Relaxed structures: Fm-3m CaO(100) on P21/c ZrO2(11-1)

4 cells of CaO(100) on 1 of ZrO2(11-1), with [01-1] along [101]; the film is strained by +0.2% and −3.4% in the plane and +1.0% along its normal. The learned potential PET-MAD placed the film on the substrate, for up to three pairs of terminations. DFT then relaxed up to 6 Å on each side of the interface, with the rest of the substrate held and the rest of the film rigid, and the same atoms of each slab alone.

The interface (32 Ca, 80 O and 24 Zr atoms), relaxed in r2SCAN+rVV10:
136
Lattice="6.7735 0 0 3.2502 6.5664 0 0 0 50.4" pbc="T T F"
O 4.405 2.139 6.607
O 1.409 1.271 7.055
O 6.147 4.508 7.143
O 6.006 0.114 7.535
Zr 6.158 2.23 7.498
O 3.123 4.295 7.756
Zr 4.511 5.889 7.774
Zr 3.013 2.236 8.038
Zr 7.934 5.181 8.053
O 3.235 0.074 8.569
O 7.782 3.197 8.752
O 4.978 2.363 9.104
O 4.263 6.176 9.743
O 8.239 5.456 10.135
O 2.769 2.034 10.329
Zr 6.24 6.392 10.674
O 6.053 4.342 10.822
Zr 8.021 3.399 10.91
Zr 4.729 2.778 11.097
O 6.696 1.851 11.226
Zr 9.738 6.395 11.368
O 3.222 4.189 11.69
O 4.497 0.752 11.873
O 4.926 6.53 12.25
O 7.801 3.821 12.935
O 4.98 3.032 13.312
O 9.509 6.17 13.502
Zr 2.99 3.955 13.834
O 2.789 1.919 13.989
Zr 4.752 1.017 14.097
Zr 1.475 0.35 14.255
O 6.688 6.014 14.363
Zr 6.487 3.979 14.518
O 6.742 1.763 14.849
O 4.497 4.901 15.04
O 8.45 4.113 15.417
O 4.551 1.404 16.102
O 1.73 0.616 16.479
O 6.259 3.754 16.669
Zr 6.514 1.538 17
O 9.563 6.069 17.156
Zr 4.752 5.167 17.264
Zr 8.249 4.5 17.422
O 3.438 3.598 17.529
Zr 3.237 1.562 17.685
O 6.742 5.913 18.016
O 1.247 2.485 18.206
O 5.2 1.696 18.584
O 4.551 5.554 19.268
O 8.479 4.776 19.657
O 3.007 1.333 19.834
Zr 6.511 5.698 20.142
O 6.303 3.677 20.371
Zr 1.485 2.734 20.481
Zr 4.983 2.12 20.601
O 6.917 1.166 20.656
Zr 3.228 5.697 20.823
O 3.47 3.493 21.178
O 4.746 0.079 21.396
O 5.212 5.979 21.739
O 8.072 2.92 22.477
O 5.181 2.305 22.834
O 2.996 5.425 22.906
Zr 3.173 3.24 23.427
Zr 5.076 0.279 23.454
Zr 5.009 6.192 23.7
O 6.987 5.318 23.845
O 3.175 1.194 24.013
Zr 6.712 3.222 24.249
O 6.933 0.968 24.348
O 4.732 4.31 24.491
O 1.853 3.5 24.888
O 6.397 2.991 26.321
Ca 1.468 1.364 26.734
Ca 4.659 4.605 26.882
Ca 8.194 4.619 26.88
O 6.349 6.247 26.934
Ca 4.753 1.306 26.968
O 9.757 6.263 27.019
O 3.148 2.907 27.176
O 1.371 1.35 29.32
O 4.83 1.326 29.326
O 4.766 4.593 29.341
O 8.079 4.597 29.308
Ca 9.788 6.248 29.32
Ca 6.366 6.26 29.297
Ca 3.061 2.963 29.368
Ca 6.46 2.968 29.411
Ca 1.409 1.327 31.747
Ca 4.796 1.327 31.747
O 3.069 2.968 31.747
O 6.455 2.968 31.747
Ca 4.728 4.61 31.747
Ca 8.115 4.61 31.747
O 6.387 6.252 31.747
O 9.774 6.252 31.747
O 1.409 1.327 34.168
O 4.796 1.327 34.168
Ca 3.069 2.968 34.168
Ca 6.455 2.968 34.168
O 4.728 4.61 34.168
O 8.115 4.61 34.168
Ca 6.387 6.252 34.168
Ca 9.774 6.252 34.168
Ca 1.409 1.327 36.589
Ca 4.796 1.327 36.589
O 3.069 2.968 36.589
O 6.455 2.968 36.589
Ca 4.728 4.61 36.589
Ca 8.115 4.61 36.589
O 6.387 6.252 36.589
O 9.774 6.252 36.589
O 1.409 1.327 39.01
O 4.796 1.327 39.01
Ca 3.069 2.968 39.01
Ca 6.455 2.968 39.01
O 4.728 4.61 39.01
O 8.115 4.61 39.01
Ca 6.387 6.252 39.01
Ca 9.774 6.252 39.01
Ca 1.409 1.325 41.418
Ca 4.796 1.325 41.418
O 3.068 2.969 41.405
O 6.455 2.969 41.405
Ca 4.728 4.608 41.418
Ca 8.115 4.608 41.418
O 6.386 6.252 41.405
O 9.773 6.252 41.405
O 1.409 1.324 43.771
O 4.796 1.324 43.771
Ca 3.069 2.966 43.809
Ca 6.456 2.966 43.809
O 4.728 4.608 43.771
O 8.114 4.608 43.771
Ca 6.388 6.249 43.809
Ca 9.775 6.249 43.809

The strained slab of Fm-3m CaO(100) alone (32 Ca and 32 O atoms), relaxed in r2SCAN+rVV10:
64
Lattice="6.7735 0 0 3.2502 6.5664 0 0 0 30.24" pbc="T T F"
Ca 1.421 1.339 6.701
Ca 4.808 1.339 6.701
O 3.08 2.98 6.725
O 6.467 2.98 6.725
Ca 4.739 4.622 6.701
Ca 8.126 4.622 6.701
O 6.398 6.264 6.725
O 9.785 6.264 6.725
O 1.421 1.339 9.073
O 4.807 1.339 9.073
Ca 3.08 2.981 9.084
Ca 6.467 2.981 9.084
O 4.739 4.622 9.073
O 8.126 4.622 9.073
Ca 6.399 6.264 9.084
Ca 9.785 6.264 9.084
Ca 1.421 1.34 11.489
Ca 4.808 1.34 11.489
O 3.08 2.981 11.489
O 6.467 2.981 11.489
Ca 4.739 4.623 11.489
Ca 8.126 4.623 11.489
O 6.398 6.265 11.489
O 9.785 6.265 11.489
O 1.421 1.34 13.909
O 4.808 1.34 13.909
Ca 3.08 2.981 13.909
Ca 6.467 2.981 13.909
O 4.739 4.623 13.909
O 8.126 4.623 13.909
Ca 6.398 6.265 13.909
Ca 9.785 6.265 13.909
Ca 1.421 1.34 16.331
Ca 4.808 1.34 16.331
O 3.08 2.981 16.331
O 6.467 2.981 16.331
Ca 4.739 4.623 16.331
Ca 8.126 4.623 16.331
O 6.398 6.265 16.331
O 9.785 6.265 16.331
O 1.421 1.34 18.751
O 4.808 1.34 18.751
Ca 3.08 2.981 18.751
Ca 6.467 2.981 18.751
O 4.739 4.623 18.751
O 8.126 4.623 18.751
Ca 6.398 6.265 18.751
Ca 9.785 6.265 18.751
O 3.079 2.982 21.147
O 6.466 2.982 21.147
O 6.398 6.265 21.147
O 9.785 6.265 21.147
Ca 1.421 1.338 21.16
Ca 4.808 1.338 21.16
Ca 4.739 4.622 21.16
Ca 8.126 4.622 21.16
O 1.421 1.337 23.512
O 4.807 1.337 23.512
Ca 3.081 2.979 23.55
Ca 6.468 2.979 23.55
O 4.739 4.621 23.512
O 8.126 4.621 23.512
Ca 6.399 6.262 23.55
Ca 9.786 6.262 23.55
